Relaxed structures: Cmc21 Mg2PN3(100) on P63mc BeO(0001)B

2 cells of Mg2PN3(100) on 8 of BeO(0001)B, with [010] along [11-20]; the film is strained by −0.6% and −4.6% in the plane and +2.2% along its normal. The learned potential PET-MAD placed the film on the substrate, for up to three pairs of terminations. DFT then relaxed up to 6 Å on each side of the interface, with the rest of the substrate held and the rest of the film rigid, and the same atoms of each slab alone.

The interface (72 Be, 32 Mg, 48 N, 72 O and 16 P atoms), relaxed in r2SCAN+rVV10:
240
Lattice="5.3774 0 0 0 9.3139 0 0 0 51.2" pbc="T T F"
Be 2.721 1.573 6.649
Be 5.344 1.572 6.65
Be 0.032 6.23 6.649
Be 2.655 6.229 6.65
Be 4.033 3.843 6.651
Be 1.345 8.5 6.651
O 1.345 0.776 6.807
O 4.032 0.836 6.847
O 2.739 3.077 6.847
O 5.326 3.075 6.847
O 4.033 5.433 6.807
O 1.344 5.493 6.847
O 0.051 7.734 6.847
O 2.637 7.732 6.847
Be 4.034 0.738 8.446
Be 0.033 3.122 8.446
Be 2.657 3.123 8.447
Be 1.345 5.395 8.446
Be 2.722 7.779 8.446
Be 5.346 7.78 8.447
Be 1.345 0.775 8.563
Be 4.034 5.432 8.563
O 0.006 1.547 9.018
O 2.683 1.548 9.018
O 1.344 3.88 9.035
O 4.033 3.886 9.018
O 2.695 6.204 9.018
O 5.372 6.205 9.018
O 1.345 8.543 9.018
O 4.033 8.537 9.035
Be 0 1.552 10.664
Be 2.689 1.552 10.664
Be 1.344 3.881 10.664
Be 4.033 3.881 10.664
Be 0 6.209 10.664
Be 2.689 6.209 10.664
Be 1.344 8.538 10.664
Be 4.033 8.538 10.664
O 1.344 0.776 11.197
O 4.033 0.776 11.197
O 0 3.105 11.197
O 2.689 3.105 11.197
O 1.344 5.433 11.197
O 4.033 5.433 11.197
O 0 7.762 11.197
O 2.689 7.762 11.197
Be 1.344 0.776 12.847
Be 4.033 0.776 12.847
Be 0 3.105 12.847
Be 2.689 3.105 12.847
Be 1.344 5.433 12.847
Be 4.033 5.433 12.847
Be 0 7.762 12.847
Be 2.689 7.762 12.847
O 0 1.552 13.38
O 2.689 1.552 13.38
O 1.344 3.881 13.38
O 4.033 3.881 13.38
O 0 6.209 13.38
O 2.689 6.209 13.38
O 1.344 8.538 13.38
O 4.033 8.538 13.38
Be 0 1.552 15.03
Be 2.689 1.552 15.03
Be 1.344 3.881 15.03
Be 4.033 3.881 15.03
Be 0 6.209 15.03
Be 2.689 6.209 15.03
Be 1.344 8.538 15.03
Be 4.033 8.538 15.03
O 1.344 0.776 15.563
O 4.033 0.776 15.563
O 0 3.105 15.563
O 2.689 3.105 15.563
O 1.344 5.433 15.563
O 4.033 5.433 15.563
O 0 7.762 15.563
O 2.689 7.762 15.563
Be 1.344 0.776 17.213
Be 4.033 0.776 17.213
Be 0 3.105 17.213
Be 2.689 3.105 17.213
Be 1.344 5.433 17.213
Be 4.033 5.433 17.213
Be 0 7.762 17.213
Be 2.689 7.762 17.213
O 0 1.552 17.746
O 2.689 1.552 17.746
O 1.344 3.881 17.746
O 4.033 3.881 17.746
O 0 6.209 17.746
O 2.689 6.209 17.746
O 1.344 8.538 17.746
O 4.033 8.538 17.746
Be 0 1.552 19.396
Be 2.689 1.552 19.396
Be 1.344 3.881 19.396
Be 4.033 3.881 19.396
Be 0 6.209 19.396
Be 2.689 6.209 19.396
Be 1.344 8.538 19.396
Be 4.033 8.538 19.396
O 1.344 0.776 19.929
O 4.033 0.776 19.929
O 0 3.105 19.929
O 2.689 3.105 19.929
O 1.344 5.433 19.929
O 4.033 5.433 19.929
O 0 7.762 19.929
O 2.689 7.762 19.929
Be 1.341 5.433 21.55
Be 4.029 5.428 21.536
Be 1.34 0.792 21.587
Be 4.035 0.78 21.618
Be 0.024 3.082 21.557
Be 2.688 3.09 21.56
Be 2.692 7.783 21.57
Be 5.359 7.78 21.584
O 4.046 3.867 22.05
O 0.006 1.56 22.128
O 1.365 3.896 22.117
O 2.683 6.21 22.074
O 5.364 6.199 22.097
O 1.341 8.54 22.099
O 2.683 1.571 22.151
O 4.018 8.536 22.18
Be 4.136 3.809 23.61
Be 2.694 6.215 23.662
Be 5.303 6.18 23.698
Be 1.34 8.594 23.718
Be 2.666 1.524 23.84
Be 1.352 3.888 23.757
Be 0.032 1.567 23.852
Be 4 8.573 23.936
O 3.98 5.389 24.213
O 1.341 0.738 24.324
O 4.03 0.846 24.346
O 0.041 3.173 24.283
O 1.338 5.486 24.344
O 0.033 7.701 24.313
O 2.753 3.236 24.396
O 2.594 7.668 24.356
Be 1.272 6.919 25.233
Be 3.282 4.461 25.326
Mg 3.865 1.569 26.356
Mg 0.395 3.936 26.398
Mg 0.59 9.187 26.454
Mg 4.127 6.86 26.623
N 0.8 6.975 26.742
N 3.86 4.66 26.765
N 0.426 1.999 26.898
N 3.95 8.941 26.882
N 2.853 2.468 27.973
N 1.55 4.777 28.015
P 3.078 4.113 28.107
P 1.408 6.457 28.149
N 1.654 0.128 28.217
P 1.321 1.774 28.195
N 2.912 7.085 28.304
P 3.172 8.758 28.256
N 3.8 4.386 29.526
N 0.599 6.719 29.525
N 0.696 2.182 29.621
N 3.882 9.169 29.637
Mg 4.009 1.956 29.747
Mg 0.497 4.257 29.774
Mg 0.488 8.863 29.811
Mg 4.004 6.482 29.862
Mg 1.316 1.893 31.521
Mg 3.165 4.189 31.513
Mg 1.312 6.553 31.502
Mg 3.177 8.903 31.514
N 3.311 2.12 31.749
N 3.311 6.777 31.749
N 1.177 4.465 31.753
N 1.177 9.122 31.753
N 4.292 0.115 33.14
P 4.045 1.778 33.14
N 0.186 2.451 33.139
P 0.436 4.108 33.139
N 4.292 4.772 33.14
P 4.045 6.435 33.14
N 0.186 7.108 33.139
P 0.436 8.765 33.139
N 3.308 2.119 34.53
N 1.178 4.466 34.524
N 3.308 6.776 34.53
N 1.178 9.123 34.524
Mg 1.309 1.891 34.772
Mg 3.176 4.223 34.777
Mg 1.309 6.548 34.772
Mg 3.176 8.88 34.777
Mg 3.998 1.89 36.465
Mg 0.489 4.225 36.459
Mg 3.998 6.547 36.465
Mg 0.489 8.882 36.459
N 0.622 2.12 36.707
N 3.866 4.465 36.711
N 0.622 6.777 36.707
N 3.866 9.122 36.711
N 1.603 0.115 38.098
P 1.356 1.778 38.098
N 2.875 2.451 38.097
P 3.124 4.108 38.097
N 1.603 4.772 38.098
P 1.356 6.435 38.098
N 2.875 7.108 38.097
P 3.124 8.765 38.097
N 0.62 2.119 39.488
N 3.867 4.466 39.482
N 0.62 6.776 39.488
N 3.867 9.123 39.482
Mg 3.998 1.891 39.73
Mg 0.487 4.223 39.735
Mg 3.998 6.548 39.73
Mg 0.487 8.88 39.735
Mg 1.308 1.894 41.416
Mg 3.185 4.224 41.413
Mg 1.308 6.551 41.416
Mg 3.185 8.881 41.413
N 3.31 2.125 41.662
N 1.182 4.452 41.665
N 3.31 6.782 41.662
N 1.182 9.109 41.665
N 4.307 0.118 43.046
N 0.182 2.446 43.047
N 4.307 4.775 43.046
N 0.182 7.103 43.047
P 4.032 1.78 43.071
P 0.456 4.107 43.072
P 4.032 6.437 43.071
P 0.456 8.764 43.072
N 3.307 2.102 44.475
N 1.178 4.43 44.478
N 3.307 6.759 44.475
N 1.178 9.087 44.478
Mg 1.319 1.854 44.61
Mg 3.167 4.181 44.606
Mg 1.319 6.511 44.61
Mg 3.167 8.838 44.606

The strained slab of Cmc21 Mg2PN3(100) alone (32 Mg, 48 N and 16 P atoms), relaxed in r2SCAN+rVV10:
96
Lattice="5.3774 0 0 0 9.3139 0 0 0 32" pbc="T T F"
Mg 4.005 1.883 7.004
Mg 0.476 4.212 7.006
Mg 4.005 6.54 7.004
Mg 0.476 8.869 7.006
N 0.623 2.13 7.128
N 3.857 4.458 7.127
N 0.623 6.787 7.128
N 3.857 9.116 7.127
P 1.347 1.807 8.539
P 3.134 4.135 8.539
P 1.347 6.464 8.539
P 3.134 8.792 8.539
N 1.609 0.146 8.568
N 2.872 2.474 8.567
N 1.609 4.803 8.568
N 2.872 7.131 8.567
N 0.621 2.155 9.945
N 3.861 4.482 9.944
N 0.621 6.812 9.945
N 3.861 9.139 9.944
Mg 3.994 1.923 10.201
Mg 0.488 4.254 10.203
Mg 3.994 6.581 10.201
Mg 0.488 8.911 10.203
Mg 1.305 1.925 11.885
Mg 3.173 4.252 11.883
Mg 1.305 6.582 11.885
Mg 3.173 8.909 11.883
N 3.307 2.149 12.132
N 1.174 4.493 12.136
N 3.307 6.806 12.132
N 1.174 9.15 12.136
N 4.288 0.143 13.522
P 4.041 1.806 13.523
N 0.182 2.48 13.522
P 0.432 4.136 13.521
N 4.288 4.8 13.522
P 4.041 6.463 13.523
N 0.182 7.137 13.522
P 0.432 8.793 13.521
N 3.305 2.147 14.912
N 1.175 4.495 14.906
N 3.305 6.804 14.912
N 1.175 9.152 14.906
Mg 1.306 1.919 15.154
Mg 3.172 4.252 15.159
Mg 1.306 6.576 15.154
Mg 3.172 8.909 15.159
Mg 3.995 1.918 16.847
Mg 0.485 4.254 16.841
Mg 3.995 6.575 16.847
Mg 0.485 8.911 16.841
N 0.619 2.149 17.09
N 3.863 4.493 17.093
N 0.619 6.806 17.09
N 3.863 9.15 17.093
N 1.599 0.143 18.48
P 1.352 1.806 18.481
N 2.871 2.48 18.48
P 3.121 4.136 18.479
N 1.599 4.8 18.48
P 1.352 6.463 18.481
N 2.871 7.137 18.48
P 3.121 8.793 18.479
N 0.616 2.147 19.87
N 3.864 4.495 19.864
N 0.616 6.804 19.87
N 3.864 9.152 19.864
Mg 3.994 1.919 20.112
Mg 0.484 4.252 20.117
Mg 3.994 6.576 20.112
Mg 0.484 8.909 20.117
Mg 1.304 1.923 21.798
Mg 3.181 4.253 21.795
Mg 1.304 6.58 21.798
Mg 3.181 8.91 21.795
N 3.307 2.154 22.045
N 1.178 4.481 22.048
N 3.307 6.811 22.045
N 1.178 9.138 22.048
N 4.303 0.147 23.428
N 0.178 2.475 23.429
N 4.303 4.804 23.428
N 0.178 7.132 23.429
P 4.029 1.808 23.453
P 0.452 4.136 23.454
P 4.029 6.465 23.453
P 0.452 8.793 23.454
N 3.303 2.131 24.857
N 1.175 4.459 24.86
N 3.303 6.788 24.857
N 1.175 9.116 24.86
Mg 1.315 1.883 24.992
Mg 3.163 4.21 24.989
Mg 1.315 6.539 24.992
Mg 3.163 8.867 24.989
